Relaxed structures: Pnma Ni2Si(100) on Fm-3m Li3Sb(100)

4 cells of Ni2Si(100) on 5 of Li3Sb(100), with [021] along [01-3]; the film is strained by +4.3% and −1.4% in the plane and −1.0% along its normal. The learned potential PET-MAD placed the film on the substrate, for up to three pairs of terminations. DFT then relaxed up to 6 Å on each side of the interface, with the rest of the substrate held and the rest of the film rigid, and the same atoms of each slab alone.

The interface (105 Li, 80 Ni, 35 Sb and 40 Si atoms), relaxed in r2SCAN+rVV10:
260
Lattice="4.6144 9.2287 0 -9.2287 4.6144 0 0 0 48" pbc="T T F"
Li 0.005 2.277 6.873
Li -4.61 6.891 6.873
Li 0.005 6.891 6.873
Li -4.61 11.506 6.873
Li 0.005 11.506 6.873
Sb -2.305 2.324 8.254
Sb -6.919 6.938 8.254
Sb -2.305 6.938 8.254
Sb 2.309 6.938 8.254
Sb -2.305 11.552 8.254
Li -4.61 4.6 8.561
Li 0.004 4.6 8.561
Li -4.61 9.214 8.561
Li 0.004 9.214 8.561
Li -4.61 13.829 8.561
Li 0.002 2.304 9.948
Li -6.918 4.622 9.909
Li -2.304 4.622 9.909
Li 2.311 4.622 9.909
Li -4.612 6.919 9.948
Li 0.002 6.919 9.948
Li -2.304 9.237 9.909
Li 2.311 9.237 9.909
Li -4.612 11.533 9.948
Li 0.002 11.533 9.948
Li -2.305 2.307 11.53
Li -6.92 6.921 11.53
Li -2.305 6.921 11.53
Li 2.309 6.921 11.53
Li -2.305 11.536 11.53
Sb -0.002 0 11.553
Sb -4.617 4.614 11.553
Sb -0.002 4.614 11.553
Sb -4.617 9.229 11.553
Sb -0.002 9.229 11.553
Li -4.614 2.307 13.138
Li 0 2.307 13.138
Li -6.921 4.614 13.138
Li -2.307 4.614 13.138
Li 2.307 4.614 13.138
Li -4.614 6.921 13.138
Li 0 6.922 13.138
Li -2.307 9.229 13.138
Li 2.307 9.229 13.138
Li -4.614 11.536 13.138
Li 0 0 14.77
Sb -2.307 2.307 14.77
Li -4.614 4.614 14.77
Li 0 4.614 14.77
Sb -6.921 6.921 14.77
Sb -2.307 6.922 14.77
Sb 2.307 6.922 14.77
Li -4.614 9.229 14.77
Li 0 9.229 14.77
Sb -2.307 11.536 14.77
Li -4.614 2.307 16.401
Li 0 2.307 16.401
Li -6.921 4.614 16.401
Li -2.307 4.614 16.401
Li 2.307 4.614 16.401
Li -4.614 6.921 16.401
Li 0 6.922 16.401
Li -2.307 9.229 16.401
Li 2.307 9.229 16.401
Li -4.614 11.536 16.401
Sb 0 0 18.032
Li -2.307 2.307 18.032
Sb -4.614 4.614 18.032
Sb 0 4.614 18.032
Li -6.921 6.921 18.032
Li -2.307 6.922 18.032
Li 2.307 6.922 18.032
Sb -4.614 9.229 18.032
Sb 0 9.229 18.032
Li -2.307 11.536 18.032
Li -4.614 2.307 19.664
Li 0 2.307 19.664
Li -6.921 4.614 19.664
Li -2.307 4.614 19.664
Li 2.307 4.614 19.664
Li -4.614 6.921 19.664
Li 0 6.922 19.664
Li -2.307 9.229 19.664
Li 2.307 9.229 19.664
Li -4.614 11.536 19.664
Li 0 0 21.295
Sb -2.307 2.307 21.295
Li -4.614 4.614 21.295
Li 0 4.614 21.295
Sb -6.921 6.921 21.295
Sb -2.307 6.922 21.295
Sb 2.307 6.922 21.295
Li -4.614 9.229 21.295
Li 0 9.229 21.295
Sb -2.307 11.536 21.295
Li -4.614 2.307 22.927
Li 0 2.307 22.927
Li -6.921 4.614 22.927
Li -2.307 4.614 22.927
Li 2.307 4.614 22.927
Li -4.614 6.921 22.927
Li 0 6.922 22.927
Li -2.307 9.229 22.927
Li 2.307 9.229 22.927
Li -4.614 11.536 22.927
Li -2.328 2.276 24.362
Sb -0.054 4.639 24.443
Li -2.311 6.891 24.455
Li 2.324 7.04 24.506
Sb -4.545 9.271 24.496
Sb 0.019 9.272 24.549
Sb -4.613 4.537 24.582
Sb 4.588 9.209 24.595
Li -2.3 11.697 24.568
Li -6.917 6.379 24.833
Li 2.28 4.611 25.976
Li -0.014 2.48 26.124
Li -2.298 4.517 26.149
Li -0.039 6.89 26.054
Li -4.549 7.045 26.135
Li -2.249 9.209 26.251
Li 2.281 9.319 26.304
Li -4.627 11.381 26.254
Li 0.095 11.405 26.386
Li -5.849 4.564 27.115
Li -8.741 4.668 27.443
Sb -6.913 7.002 27.581
Sb -2.278 6.717 27.708
Sb 2.16 6.974 27.691
Sb -2.01 2.366 28.063
Sb -2.349 11.465 28.229
Li -0.186 4.935 28.509
Li -0.079 7.877 28.648
Li -5.979 9.31 28.718
Li -4.594 6.826 28.896
Ni 2.73 9.258 29.016
Li -3.392 4.471 29.09
Li -2.54 8.937 29.065
Li -4.946 11.781 29.121
Li 0.318 1.974 29.251
Li 0.321 10.641 29.266
Ni -5.876 3.715 30.041
Ni 1.514 6.299 30.079
Ni -6.684 7.29 30.102
Ni -1.302 3.475 30.44
Ni -2.305 6.8 30.381
Ni -3.482 10.482 30.556
Ni -4.617 13.692 30.622
Si 1.054 4.175 30.948
Si -1.777 1.309 31.022
Si -7.073 5.312 31.134
Si -4.061 8.206 31.145
Ni -3.64 2.703 31.25
Ni -4.767 6.002 31.212
Si -0.086 7.611 31.177
Ni 2.154 8.388 31.196
Ni -5.898 9.505 31.229
Si -1.281 11.09 31.279
Si -2.866 4.812 31.551
Si -5.295 11.655 31.605
Ni -0.641 5.491 31.745
Ni 0.38 2.059 31.761
Ni -1.906 8.927 31.779
Ni -3.064 12.426 31.948
Ni 0.415 9.745 32.302
Ni -5.358 3.984 32.438
Ni -6.464 7.411 32.438
Ni 1.658 6.287 32.453
Ni -1.76 3.155 32.84
Ni -2.968 6.758 32.815
Ni 3.913 9.058 32.918
Ni -4.073 10.056 32.864
Ni 0.665 4.037 33.369
Ni -0.516 7.481 33.44
Ni -7.457 5.21 33.464
Ni -1.698 10.944 33.522
Si -4.038 2.461 33.58
Si -5.177 5.949 33.606
Si 1.725 8.279 33.584
Si -6.322 9.378 33.612
Si -1.174 5.327 33.947
Si -0.038 1.909 34.006
Si -2.333 8.79 34.031
Si -3.494 12.292 34.114
Ni -3.4 4.602 34.194
Ni -5.718 11.528 34.223
Ni -2.29 1.159 34.28
Ni -4.571 8.053 34.278
Ni -5.833 3.811 34.814
Ni 1.061 6.09 34.803
Ni -7.023 7.264 34.806
Ni -0.078 9.552 34.782
Ni -2.344 6.845 35.246
Ni -1.202 3.438 35.256
Ni 4.548 9.212 35.291
Ni -3.526 10.327 35.278
Ni -3.649 2.603 35.887
Ni -4.803 6.063 35.887
Ni 2.118 8.371 35.887
Ni -5.957 9.524 35.887
Si 1.025 4.167 36.048
Si -7.05 5.32 36.048
Si -0.129 7.627 36.048
Si -1.282 11.088 36.048
Si -1.859 1.283 36.484
Si -3.013 4.744 36.484
Si -4.166 8.204 36.484
Si -5.32 11.665 36.484
Ni 0.392 2.026 36.645
Ni -0.761 5.487 36.645
Ni -1.915 8.947 36.645
Ni -3.068 12.408 36.645
Ni -5.293 3.98 37.214
Ni 1.629 6.287 37.214
Ni -6.446 7.441 37.214
Ni 0.475 9.748 37.214
Ni -1.734 3.246 37.673
Ni -2.888 6.707 37.673
Ni 4.034 9.014 37.673
Ni -4.041 10.168 37.673
Ni 0.618 4.029 38.328
Ni -7.457 5.183 38.328
Ni -0.536 7.49 38.328
Ni -1.689 10.95 38.328
Si -4.066 2.467 38.424
Si -5.22 5.928 38.424
Si 1.701 8.235 38.424
Si -6.374 9.388 38.424
Ni -2.272 1.143 38.924
Si -0.014 1.896 38.932
Ni -3.426 4.604 38.924
Si -1.167 5.357 38.932
Ni -4.58 8.064 38.924
Si -2.321 8.818 38.932
Ni -5.733 11.525 38.924
Si -3.475 12.279 38.932
Ni -5.751 3.829 39.691
Ni 1.171 6.136 39.691
Ni -6.904 7.289 39.691
Ni 0.017 9.597 39.691
Ni -1.377 3.366 40.138
Ni -2.531 6.827 40.138
Ni 4.391 9.134 40.138
Ni -3.684 10.288 40.138
Ni -3.688 2.595 40.661
Ni -4.842 6.056 40.661
Ni 2.08 8.363 40.661
Ni -5.995 9.517 40.661
Si 0.966 4.145 40.789
Si -7.109 5.298 40.789
Si -0.187 7.606 40.789
Si -1.341 11.066 40.789
Si -1.826 1.293 41.17
Ni 0.376 2.026 41.222
Si -2.98 4.754 41.17
Ni -0.778 5.487 41.222
Si -4.134 8.214 41.17
Ni -1.932 8.948 41.222
Si -5.287 11.675 41.17
Ni -3.085 12.409 41.222

The strained slab of Pnma Ni2Si(100) alone (80 Ni and 40 Si atoms), relaxed in r2SCAN+rVV10:
120
Lattice="4.6144 9.2287 0 -9.2287 4.6144 0 0 0 25.6" pbc="T T F"
Ni -5.479 3.919 7.263
Ni 1.439 6.224 7.262
Ni -6.644 7.376 7.262
Ni 0.283 9.683 7.263
Ni -1.204 3.421 7.623
Ni -2.356 6.882 7.624
Ni 4.565 9.188 7.623
Ni -3.509 10.344 7.624
Si 1.008 4.16 8.085
Si -7.064 5.311 8.084
Si -0.143 7.618 8.084
Si -1.296 11.082 8.083
Si -1.809 1.296 8.22
Si -2.969 4.756 8.213
Si -4.113 8.22 8.225
Si -5.272 11.677 8.217
Ni -4.788 6.075 8.35
Ni 2.135 8.379 8.35
Ni -5.94 9.53 8.35
Ni -3.632 2.609 8.35
Ni 0.429 2.042 8.813
Ni -0.727 5.502 8.814
Ni -1.875 8.965 8.813
Ni -3.032 12.425 8.814
Ni -5.309 3.975 9.567
Ni 1.611 6.281 9.567
Ni -6.466 7.435 9.567
Ni 0.458 9.742 9.568
Ni -1.823 3.215 9.949
Ni -2.976 6.674 9.949
Ni 3.946 8.981 9.949
Ni -4.13 10.136 9.948
Ni 0.633 4.034 10.463
Ni -7.441 5.187 10.463
Ni -0.519 7.494 10.463
Ni -1.673 10.956 10.462
Si -4.026 2.48 10.704
Si -5.18 5.941 10.704
Si 1.742 8.247 10.704
Si -6.333 9.401 10.704
Si -0.047 1.883 11.03
Si -1.201 5.344 11.032
Si -2.354 8.805 11.03
Si -3.508 12.265 11.031
Ni -2.262 1.144 11.353
Ni -3.416 4.605 11.354
Ni -4.569 8.066 11.352
Ni -5.723 11.526 11.353
Ni -5.893 3.782 11.9
Ni 1.029 6.089 11.9
Ni -7.047 7.243 11.9
Ni -0.125 9.55 11.9
Ni -3.489 10.347 12.35
Ni -1.182 3.425 12.35
Ni -2.336 6.887 12.35
Ni 4.585 9.194 12.35
Ni -3.647 2.603 12.979
Ni -4.8 6.064 12.979
Ni 2.121 8.371 12.979
Ni -5.954 9.525 12.979
Si 1.028 4.167 13.139
Si -7.047 5.321 13.139
Si -0.126 7.628 13.139
Si -1.279 11.089 13.139
Si -1.856 1.284 13.576
Si -3.01 4.744 13.576
Si -4.163 8.205 13.576
Si -5.317 11.666 13.576
Ni 0.395 2.026 13.737
Ni -0.758 5.487 13.737
Ni -1.912 8.948 13.737
Ni -3.066 12.409 13.737
Ni -5.29 3.98 14.306
Ni 1.632 6.288 14.306
Ni -6.443 7.441 14.306
Ni 0.478 9.748 14.306
Ni -1.731 3.247 14.764
Ni -2.885 6.708 14.764
Ni 4.037 9.015 14.764
Ni -4.038 10.168 14.764
Ni 0.621 4.03 15.419
Ni -7.454 5.183 15.419
Ni -0.533 7.49 15.419
Ni -1.686 10.951 15.419
Si -4.064 2.467 15.516
Si -5.217 5.928 15.516
Si 1.704 8.235 15.516
Si -6.371 9.389 15.516
Ni -2.269 1.143 16.015
Si -0.011 1.897 16.023
Ni -3.423 4.604 16.015
Si -1.164 5.358 16.023
Ni -4.577 8.065 16.015
Si -2.318 8.819 16.023
Ni -5.73 11.526 16.015
Si -3.472 12.279 16.023
Ni -5.748 3.829 16.783
Ni 1.174 6.136 16.783
Ni -6.901 7.29 16.783
Ni 0.02 9.597 16.783
Ni -1.374 3.367 17.229
Ni -2.528 6.828 17.229
Ni 4.394 9.135 17.229
Ni -3.681 10.288 17.229
Ni -3.685 2.595 17.753
Ni -4.839 6.056 17.753
Ni 2.083 8.364 17.753
Ni -5.992 9.517 17.753
Si 0.969 4.145 17.881
Si -7.106 5.299 17.881
Si -0.184 7.606 17.881
Si -1.338 11.067 17.881
Si -1.823 1.293 18.262
Ni 0.379 2.027 18.314
Si -2.977 4.754 18.262
Ni -0.775 5.488 18.314
Si -4.131 8.215 18.262
Ni -1.929 8.948 18.314
Si -5.284 11.676 18.262
Ni -3.082 12.409 18.314

The interface (105 Li, 80 Ni, 35 Sb and 40 Si atoms), relaxed in r2SCAN+rVV10:
260
Lattice="4.6144 9.2287 0 -9.2287 4.6144 0 0 0 48" pbc="T T F"
Li 0.005 2.277 6.788
Li -4.61 6.891 6.788
Li 0.005 6.891 6.788
Li -4.61 11.506 6.788
Li 0.005 11.506 6.788
Sb -2.305 2.324 8.169
Sb -6.919 6.938 8.169
Sb -2.305 6.938 8.169
Sb 2.309 6.938 8.169
Sb -2.305 11.552 8.169
Li -4.61 4.6 8.477
Li 0.004 4.6 8.477
Li -4.61 9.214 8.477
Li 0.004 9.214 8.477
Li -4.61 13.829 8.477
Li -6.918 4.622 9.825
Li -2.304 4.622 9.825
Li 2.311 4.622 9.825
Li -2.304 9.237 9.825
Li 2.311 9.237 9.825
Li 0.002 2.304 9.863
Li -4.612 6.919 9.863
Li 0.002 6.919 9.863
Li -4.612 11.533 9.863
Li 0.002 11.533 9.863
Li -2.305 2.307 11.445
Li -6.92 6.921 11.445
Li -2.305 6.921 11.445
Li 2.309 6.921 11.445
Li -2.305 11.536 11.445
Sb -0.002 0 11.468
Sb -4.617 4.614 11.468
Sb -0.002 4.614 11.468
Sb -4.617 9.229 11.468
Sb -0.002 9.229 11.468
Li -4.614 2.307 13.053
Li 0 2.307 13.053
Li -6.921 4.614 13.053
Li -2.307 4.614 13.053
Li 2.307 4.614 13.053
Li -4.614 6.921 13.053
Li 0 6.922 13.053
Li -2.307 9.229 13.053
Li 2.307 9.229 13.053
Li -4.614 11.536 13.053
Li 0 0 14.685
Sb -2.307 2.307 14.685
Li -4.614 4.614 14.685
Li 0 4.614 14.685
Sb -6.921 6.921 14.685
Sb -2.307 6.922 14.685
Sb 2.307 6.922 14.685
Li -4.614 9.229 14.685
Li 0 9.229 14.685
Sb -2.307 11.536 14.685
Li -4.614 2.307 16.316
Li 0 2.307 16.316
Li -6.921 4.614 16.316
Li -2.307 4.614 16.316
Li 2.307 4.614 16.316
Li -4.614 6.921 16.316
Li 0 6.922 16.316
Li -2.307 9.229 16.316
Li 2.307 9.229 16.316
Li -4.614 11.536 16.316
Sb 0 0 17.948
Li -2.307 2.307 17.948
Sb -4.614 4.614 17.948
Sb 0 4.614 17.948
Li -6.921 6.921 17.948
Li -2.307 6.922 17.948
Li 2.307 6.922 17.948
Sb -4.614 9.229 17.948
Sb 0 9.229 17.948
Li -2.307 11.536 17.948
Li -4.614 2.307 19.579
Li 0 2.307 19.579
Li -6.921 4.614 19.579
Li -2.307 4.614 19.579
Li 2.307 4.614 19.579
Li -4.614 6.921 19.579
Li 0 6.922 19.579
Li -2.307 9.229 19.579
Li 2.307 9.229 19.579
Li -4.614 11.536 19.579
Li 0 0 21.21
Sb -2.307 2.307 21.21
Li -4.614 4.614 21.21
Li 0 4.614 21.21
Sb -6.921 6.921 21.21
Sb -2.307 6.922 21.21
Sb 2.307 6.922 21.21
Li -4.614 9.229 21.21
Li 0 9.229 21.21
Sb -2.307 11.536 21.21
Li -4.614 2.307 22.842
Li 0 2.307 22.842
Li -6.921 4.614 22.842
Li -2.307 4.614 22.842
Li 2.307 4.614 22.842
Li -4.614 6.921 22.842
Li 0 6.922 22.842
Li -2.307 9.229 22.842
Li 2.307 9.229 22.842
Li -4.614 11.536 22.842
Li -2.381 6.957 24.324
Li -2.246 2.323 24.384
Sb -4.607 4.621 24.408
Sb 0.005 4.618 24.448
Li -6.96 6.929 24.424
Li 2.342 6.893 24.388
Sb 4.553 9.25 24.418
Li -2.271 11.421 24.448
Sb 0.009 9.199 24.465
Sb -4.576 9.251 24.532
Li -6.95 4.558 25.944
Li 0.007 6.852 26.012
Li -4.531 2.304 26.057
Li -0.005 2.3 26.114
Li -2.376 4.698 26.077
Li -4.707 6.934 26.12
Li -4.598 11.695 26.095
Li -6.938 9.171 26.232
Li 2.276 9.211 26.219
Li -2.169 9.168 26.253
Sb -7.039 6.737 27.618
Sb -2.16 2.568 27.72
Sb -2.21 11.569 27.663
Sb -2.598 6.762 27.909
Sb 2.404 6.813 27.878
Li -4.504 9.84 27.901
Li -4.975 4.823 28.008
Li -0.204 4.683 28.215
Li -8.509 4.366 28.315
Li -0.073 7.693 28.442
Li -4.401 2.247 28.79
Li 1.989 9.378 29.034
Li 0.094 2.129 29.223
Li -5.19 7.557 29.163
Li -2.13 9.19 29.213
Ni -2.641 4.622 29.677
Ni -5.02 11.63 29.915
Ni -6.149 3.415 29.971
Ni 1.071 5.95 29.981
Ni -6.883 6.006 30.31
Ni -3.287 7.141 30.511
Si -1.92 2.49 30.633
Si 1.683 3.679 30.636
Si -1.141 6.37 30.589
Si -4.729 5.303 30.702
Si -4.18 9.387 30.744
Ni 0.044 8.309 30.75
Ni 3.597 9.488 30.786
Si -0.705 10.54 30.823
Si -8.154 4.16 30.883
Si 2.226 7.683 31.014
Ni -0.492 4.259 31.128
Ni -4.007 3.186 31.278
Ni -6.242 10.036 31.38
Ni -2.913 11.189 31.36
Ni -5.466 7.578 31.719
Ni 0.329 1.993 31.781
Ni -2.079 8.884 31.822
Ni 1.438 10.055 31.785
Ni -6.244 4.285 32.248
Ni -2.748 5.366 32.186
Ni 0.655 6.485 32.335
Ni -5.071 12.241 32.348
Ni -1.984 2.962 32.887
Ni 1.483 4.078 32.915
Si -6.984 6.439 33.011
Si -3.528 7.554 32.975
Ni -4.299 9.829 33.003
Ni -0.852 11.074 32.992
Si -1.223 0.732 33.059
Si -0.097 8.789 33.053
Si -0.664 4.767 33.378
Si -4.109 3.622 33.486
Si 2.78 5.898 33.55
Si -2.989 11.684 33.539
Ni -8.332 4.693 33.657
Ni -4.84 5.812 33.666
Ni -1.413 6.984 33.676
Ni 2.05 8.154 33.651
Ni 0.076 2.501 34.219
Ni -5.67 8.189 34.213
Ni -2.207 9.391 34.242
Ni 1.25 10.576 34.225
Ni -6.058 3.661 34.699
Ni -2.566 4.796 34.673
Ni 0.84 5.914 34.72
Ni -4.917 11.707 34.737
Ni -6.863 6.055 35.318
Ni -3.403 7.209 35.318
Ni 0.058 8.362 35.318
Ni 3.519 9.516 35.318
Si -1.849 2.531 35.478
Si 1.612 3.684 35.478
Si -4.156 9.452 35.478
Si -0.695 10.606 35.478
Si -8.194 4.261 35.915
Si -4.733 5.415 35.915
Si -1.272 6.568 35.915
Si 2.188 7.722 35.915
Ni -3.979 3.17 36.073
Ni -0.518 4.324 36.073
Ni -6.286 10.092 36.073
Ni -2.825 11.245 36.073
Ni 0.278 1.929 36.625
Ni -5.49 7.697 36.625
Ni -2.03 8.85 36.625
Ni 1.431 10.004 36.625
Ni -6.229 4.138 37.123
Ni -2.769 5.291 37.123
Ni 0.692 6.445 37.123
Ni -5.076 12.213 37.123
Ni -1.979 2.926 37.737
Ni 1.482 4.079 37.737
Ni -4.286 9.847 37.737
Ni -0.825 11.001 37.737
Si -1.23 0.679 37.811
Si -6.998 6.447 37.811
Si -3.537 7.601 37.811
Si -0.076 8.754 37.811
Si -4.108 3.543 38.371
Ni -8.316 4.635 38.399
Si -0.648 4.697 38.371
Ni -4.856 5.788 38.399
Si 2.813 5.85 38.371
Ni -1.395 6.942 38.399
Ni 2.066 8.095 38.399
Si -2.955 11.618 38.371
Ni 0.114 2.416 39.018
Ni -5.654 8.184 39.018
Ni -2.193 9.338 39.018
Ni 1.267 10.491 39.018
Ni -6.079 3.681 39.597
Ni -2.618 4.834 39.597
Ni 0.843 5.988 39.597
Ni -4.926 11.756 39.597
Ni -6.846 5.983 40.023
Ni -3.385 7.136 40.023
Ni 0.075 8.29 40.023
Ni 3.536 9.444 40.023
Si -1.796 2.369 40.556
Si 1.665 3.523 40.556
Si -4.103 9.291 40.556
Si -0.642 10.444 40.556
Ni -3.954 3.074 40.669
Si -8.17 4.185 40.688
Ni -0.493 4.228 40.669
Si -4.709 5.338 40.688
Si -1.248 6.492 40.688
Si 2.213 7.645 40.688
Ni -6.261 9.995 40.669
Ni -2.8 11.149 40.669
Ni 0.332 1.756 41.299
Ni -5.436 7.524 41.299
Ni -1.976 8.678 41.299
Ni 1.485 9.831 41.299

The strained slab of Pnma Ni2Si(100) alone (80 Ni and 40 Si atoms), relaxed in r2SCAN+rVV10:
120
Lattice="4.6144 9.2287 0 -9.2287 4.6144 0 0 0 25.6" pbc="T T F"
Ni -6.024 3.504 7.159
Ni -2.564 4.657 7.159
Ni 0.898 5.811 7.159
Ni -4.871 11.579 7.159
Si -1.846 2.506 7.762
Si 1.615 3.659 7.762
Si -8.155 4.128 7.806
Si -4.694 5.282 7.808
Ni -6.854 5.992 7.814
Si -1.233 6.435 7.806
Ni -3.392 7.146 7.814
Si 2.227 7.59 7.807
Ni 0.067 8.299 7.814
Si -4.154 9.427 7.762
Ni 3.529 9.453 7.814
Si -0.693 10.581 7.762
Ni -3.978 3.133 8.43
Ni -0.518 4.287 8.43
Ni -6.285 10.055 8.43
Ni -2.825 11.208 8.43
Ni 0.254 1.974 8.869
Ni -5.514 7.741 8.868
Ni -2.053 8.895 8.869
Ni 1.408 10.048 8.868
Ni -6.26 4.21 9.444
Ni -2.799 5.364 9.444
Ni 0.662 6.517 9.444
Ni -5.106 12.285 9.444
Ni -1.992 2.939 10.046
Ni 1.469 4.093 10.046
Ni -4.299 9.861 10.046
Ni -0.838 11.014 10.046
Si -1.237 0.678 10.111
Si -7.005 6.446 10.111
Si -3.544 7.599 10.111
Si -0.083 8.753 10.111
Si -4.14 3.62 10.607
Si -0.679 4.773 10.606
Si 2.781 5.927 10.606
Si -2.987 11.695 10.606
Ni -8.342 4.692 10.791
Ni -4.881 5.845 10.791
Ni -1.421 6.999 10.791
Ni 2.04 8.152 10.791
Ni 0.083 2.481 11.329
Ni -5.685 8.249 11.329
Ni -2.224 9.403 11.329
Ni 1.236 10.556 11.329
Ni -6.066 3.63 11.845
Ni -2.605 4.783 11.845
Ni 0.856 5.937 11.845
Ni -4.912 11.705 11.845
Ni -6.875 6.066 12.43
Ni -3.414 7.219 12.43
Ni 0.046 8.373 12.43
Ni 3.507 9.526 12.43
Si -1.861 2.541 12.591
Si 1.6 3.695 12.591
Si -4.168 9.463 12.591
Si -0.707 10.616 12.591
Si -8.206 4.271 13.028
Si -4.745 5.425 13.028
Si -1.284 6.579 13.028
Si 2.176 7.732 13.028
Ni -3.991 3.18 13.186
Ni -0.53 4.334 13.186
Ni -6.298 10.102 13.186
Ni -2.837 11.256 13.186
Ni 0.266 1.939 13.738
Ni -5.502 7.707 13.738
Ni -2.041 8.861 13.738
Ni 1.419 10.014 13.738
Ni -6.241 4.148 14.236
Ni -2.781 5.302 14.236
Ni 0.68 6.456 14.236
Ni -5.088 12.223 14.236
Ni -1.991 2.936 14.85
Ni 1.47 4.09 14.85
Ni -4.298 9.858 14.85
Ni -0.837 11.011 14.85
Si -1.242 0.69 14.924
Si -7.009 6.458 14.924
Si -3.549 7.611 14.924
Si -0.088 8.765 14.924
Si -4.12 3.554 15.484
Ni -8.328 4.645 15.512
Si -0.659 4.707 15.484
Ni -4.867 5.799 15.512
Si 2.801 5.861 15.484
Ni -1.407 6.952 15.512
Ni 2.054 8.106 15.512
Si -2.967 11.629 15.484
Ni 0.102 2.426 16.131
Ni -5.666 8.194 16.131
Ni -2.205 9.348 16.131
Ni 1.256 10.502 16.131
Ni -6.091 3.691 16.71
Ni -2.63 4.845 16.71
Ni 0.831 5.998 16.71
Ni -4.937 11.766 16.71
Ni -6.858 5.993 17.136
Ni -3.397 7.147 17.136
Ni 0.064 8.3 17.136
Ni 3.525 9.454 17.136
Si -1.808 2.38 17.669
Si 1.653 3.533 17.669
Si -4.115 9.301 17.669
Si -0.654 10.455 17.669
Ni -3.965 3.084 17.782
Si -8.181 4.195 17.801
Ni -0.505 4.238 17.782
Si -4.721 5.349 17.801
Si -1.26 6.502 17.801
Si 2.201 7.656 17.801
Ni -6.272 10.006 17.782
Ni -2.812 11.16 17.782
Ni 0.32 1.767 18.412
Ni -5.448 7.534 18.412
Ni -1.987 8.688 18.412
Ni 1.473 9.842 18.412
